Relaxed structures: Pnma Ru4Si3(010) on R-3 CaPtF6(01-12)

1 cell of Ru4Si3(010) on 3 of CaPtF6(01-12), with [100] along [2-1-10]; the film is strained by +1.3% and −2.0% in the plane and +0.7% along its normal. The learned potential PET-MAD placed the film on the substrate, for up to three pairs of terminations. DFT then relaxed up to 6 Å on each side of the interface, with the rest of the substrate held and the rest of the film rigid, and the same atoms of each slab alone.

The interface (15 Ca, 90 F, 15 Pt, 48 Ru and 36 Si atoms), relaxed in r2SCAN+rVV10:
204
Lattice="5.0675 0 0 0 17.3325 0 0 0 44.8" pbc="T T F"
F 3.464 0.217 7.093
F 3.464 5.995 7.093
F 3.464 11.773 7.093
F 1.885 3.914 8.11
F 1.885 9.692 8.11
F 1.885 15.469 8.11
F 1.065 0.809 8.162
F 1.065 6.587 8.162
F 1.065 12.364 8.162
Pt 2.625 5.602 8.757
Pt 2.625 11.379 8.757
Pt 2.625 17.157 8.757
Ca 0.141 2.684 8.885
Ca 0.141 8.461 8.885
Ca 0.141 14.239 8.885
F 4.182 4.605 9.339
F 4.182 10.383 9.339
F 4.182 16.16 9.339
F 3.348 1.51 9.4
F 3.348 7.287 9.4
F 3.348 13.065 9.4
F 1.783 5.184 10.496
F 1.783 10.961 10.496
F 1.783 16.739 10.496
F 0.885 2.327 10.919
F 0.885 8.105 10.919
F 0.885 13.882 10.919
F 4.359 0.303 11.991
F 3.521 2.965 11.951
F 4.359 6.08 11.991
F 3.521 8.743 11.951
F 4.359 11.858 11.991
F 3.521 14.52 11.951
Pt 0 1.999 12.618
Ca 2.534 4.888 12.618
Pt 0 7.776 12.618
Ca 2.534 10.665 12.618
Pt 0 13.554 12.618
Ca 2.534 16.443 12.618
F 0.708 3.704 13.236
F 0.708 9.482 13.236
F 0.708 15.259 13.236
F 1.564 1.044 13.277
F 1.564 6.822 13.277
F 1.564 12.599 13.277
F 4.212 1.666 14.335
F 4.212 7.443 14.335
F 4.212 13.22 14.335
F 3.389 4.555 14.685
F 3.389 10.332 14.685
F 3.389 16.11 14.685
F 0.97 5.176 15.743
F 0.97 10.954 15.743
F 0.97 16.731 15.743
F 1.825 2.516 15.783
F 1.825 8.294 15.783
F 1.825 14.071 15.783
Ca 0 1.333 16.402
Pt 2.534 4.221 16.402
Ca 0 7.11 16.402
Pt 2.534 9.999 16.402
Ca 0 12.888 16.402
Pt 2.534 15.776 16.402
F 3.242 0.149 17.021
F 3.242 5.926 17.021
F 3.242 11.704 17.021
F 4.098 3.267 17.061
F 4.098 9.044 17.061
F 4.098 14.822 17.061
F 1.678 3.888 18.119
F 1.678 9.665 18.119
F 1.678 15.443 18.119
F 0.856 1 18.469
F 0.856 6.777 18.469
F 0.856 12.555 18.469
F 3.504 1.621 19.527
F 3.504 7.398 19.527
F 3.504 13.176 19.527
F 4.359 4.739 19.568
F 4.359 10.516 19.568
F 4.359 16.294 19.568
Ca 2.522 9.336 20.146
Pt 5.06 0.645 20.172
Pt 5.058 6.455 20.166
Pt 5.05 12.239 20.17
Ca 2.561 3.555 20.251
Ca 2.571 15.02 20.339
F 0.656 2.395 20.729
F 0.522 14.022 20.691
F 0.696 8.157 20.76
F 1.518 5.465 20.857
F 1.588 11.354 20.887
F 1.506 16.963 20.899
F 4.27 0.175 21.88
F 4.151 6.232 21.856
F 4.362 11.935 21.953
F 3.244 8.949 22.171
F 2.493 13.911 22.282
F 3.598 3.826 22.488
F 2.042 1.45 22.73
F 0.844 9.83 23.2
Ca 1.306 12.213 23.267
F 1.569 6.959 23.422
F 0.084 14.835 23.63
Ca 0.783 17.055 23.601
F 1.266 3.91 23.849
Ca 4.859 5.659 23.846
Pt 2.301 8.739 23.874
Pt 2.841 2.724 23.964
F 4.426 1.633 24.128
F 2.913 10.509 24.372
F 2.642 15.926 24.393
F 3.801 7.627 24.543
F 4.531 12.458 24.638
Pt 3.581 14.192 24.619
F 3.697 4.09 25.18
F 1.843 13.404 25.228
F 2.012 1.508 25.315
F 5.008 16.633 25.494
F 1.386 8.566 25.6
Si 3.977 14.018 27.229
Ru 2.202 1.435 27.475
Ru 3.922 3.864 27.468
Si 3.218 6.386 27.476
Si 0.665 11.342 27.503
Ru 3.168 11.398 27.544
Ru 1.448 13.816 27.45
Ru 4.859 16.373 27.487
Si 4.762 1.537 27.619
Si 1.379 3.888 27.55
Ru 0.619 6.27 27.619
Ru 2.314 8.622 27.595
Si 2.324 16.26 27.629
Ru 4.856 9.069 27.658
Si 3.036 2.674 29.444
Si 2.32 12.63 29.431
Si 0.547 14.997 29.401
Ru 0.528 2.704 29.547
Si 4.806 5.083 29.482
Ru 3.876 7.395 29.534
Si 1.225 7.746 29.543
Si 3.808 10.023 29.52
Ru 1.417 10.312 29.518
Ru 4.826 12.672 29.509
Ru 3.123 15.004 29.5
Ru 3.864 0.409 29.581
Ru 2.29 5 29.555
Ru 1.342 17.276 29.626
Ru 2.307 1.683 31.532
Si 3.147 6.299 31.545
Ru 0.634 6.352 31.494
Ru 4.868 9.108 31.516
Si 0.613 11.417 31.508
Ru 3.172 11.36 31.501
Ru 1.487 13.717 31.522
Si 3.947 13.741 31.535
Ru 4.846 16.007 31.522
Si 4.981 1.245 31.559
Si 1.405 3.953 31.558
Ru 4.01 3.992 31.555
Ru 2.334 8.608 31.553
Si 2.457 16.416 31.561
Ru 3.901 0.444 33.536
Ru 0.569 2.691 33.538
Si 3.087 2.734 33.54
Si 4.835 5.091 33.532
Ru 3.94 7.367 33.538
Si 1.252 7.752 33.505
Si 3.783 9.949 33.504
Ru 1.402 10.336 33.537
Si 2.3 12.611 33.53
Si 0.547 14.969 33.541
Ru 3.102 15.011 33.54
Ru 1.368 17.26 33.538
Ru 2.243 5.067 33.562
Ru 4.775 12.636 33.559
Si 4.953 1.383 35.522
Ru 3.994 3.962 35.528
Ru 0.596 6.348 35.549
Ru 2.371 8.59 35.454
Ru 4.905 9.11 35.455
Ru 3.126 11.354 35.545
Ru 1.454 13.74 35.527
Si 2.415 16.313 35.525
Ru 2.316 1.62 35.559
Si 1.428 3.934 35.609
Si 3.214 6.337 35.642
Si 0.679 11.364 35.64
Si 3.958 13.766 35.607
Ru 4.847 16.084 35.562
Ru 3.921 0.417 37.437
Ru 1.39 17.287 37.441
Ru 0.516 2.726 37.5
Ru 2.312 5.144 37.534
Si 1.444 7.55 37.476
Si 3.983 10.153 37.472
Ru 4.844 12.552 37.532
Ru 3.057 14.969 37.501
Si 2.994 2.676 37.629
Si 4.84 5.193 37.593
Ru 3.989 7.648 37.57
Ru 1.464 10.056 37.572
Si 2.3 12.518 37.589
Si 0.47 15.021 37.628

The strained slab of Pnma Ru4Si3(010) alone (48 Ru and 36 Si atoms), relaxed in r2SCAN+rVV10:
84
Lattice="5.0675 0 0 0 17.3325 0 0 0 24" pbc="T T F"
Si 3.223 6.183 6.883
Si 0.689 11.077 6.882
Ru 2.223 1.228 6.987
Si 4.764 1.248 7.05
Si 1.387 3.629 6.951
Ru 3.927 3.672 6.989
Ru 0.632 6.089 7.044
Ru 3.166 11.171 7.044
Ru 1.393 13.588 6.989
Si 3.92 13.632 6.951
Si 2.23 16.012 7.05
Ru 4.757 16.033 6.987
Ru 2.33 8.459 7.109
Ru 4.864 8.8 7.109
Si 3.038 2.475 8.911
Si 4.806 4.859 8.931
Si 2.271 12.401 8.931
Si 0.504 14.786 8.911
Ru 0.525 2.456 9.004
Ru 2.231 4.803 9.015
Ru 3.881 7.146 8.985
Si 1.239 7.464 9.005
Si 3.773 9.796 9.005
Ru 1.347 10.114 8.984
Ru 4.764 12.458 9.015
Ru 3.059 14.804 9.004
Ru 3.845 0.18 9.057
Ru 1.311 17.08 9.058
Si 4.947 1.046 11.025
Ru 2.278 1.46 10.992
Si 1.371 3.732 11.01
Ru 3.976 3.773 11.003
Ru 0.598 6.133 10.98
Si 3.113 6.078 11.003
Ru 2.301 8.386 10.988
Ru 4.834 8.874 10.988
Ru 3.131 11.127 10.98
Si 0.578 11.183 11.002
Ru 1.441 13.488 11.002
Si 3.903 13.529 11.009
Ru 4.811 15.801 10.992
Si 2.412 16.214 11.026
Ru 3.865 0.223 13.003
Ru 0.534 2.47 13.005
Si 3.052 2.513 13.007
Ru 2.208 4.846 13.029
Si 4.8 4.87 12.999
Ru 3.904 7.146 13.005
Si 1.216 7.531 12.972
Si 3.748 9.728 12.971
Ru 1.367 10.115 13.004
Si 2.264 12.39 12.997
Ru 4.739 12.414 13.026
Si 0.512 14.748 13.008
Ru 3.066 14.79 13.007
Ru 1.332 17.039 13.005
Ru 2.336 8.369 14.921
Ru 4.87 8.889 14.922
Si 4.918 1.162 14.989
Ru 2.28 1.399 15.026
Ru 3.958 3.741 14.995
Ru 0.561 6.127 15.016
Ru 3.091 11.133 15.012
Ru 1.418 13.518 14.994
Ru 4.811 15.863 15.029
Si 2.38 16.092 14.992
Si 1.392 3.713 15.076
Si 3.179 6.116 15.109
Si 0.644 11.142 15.107
Si 3.923 13.545 15.074
Ru 3.885 0.196 16.904
Si 1.408 7.329 16.943
Si 3.948 9.932 16.939
Ru 1.355 17.066 16.907
Ru 0.481 2.505 16.967
Ru 2.277 4.923 17.001
Ru 3.954 7.427 17.037
Ru 1.429 9.835 17.039
Ru 4.809 12.331 16.999
Ru 3.021 14.748 16.968
Si 2.958 2.455 17.096
Si 4.805 4.972 17.06
Si 2.264 12.297 17.056
Si 0.434 14.8 17.095
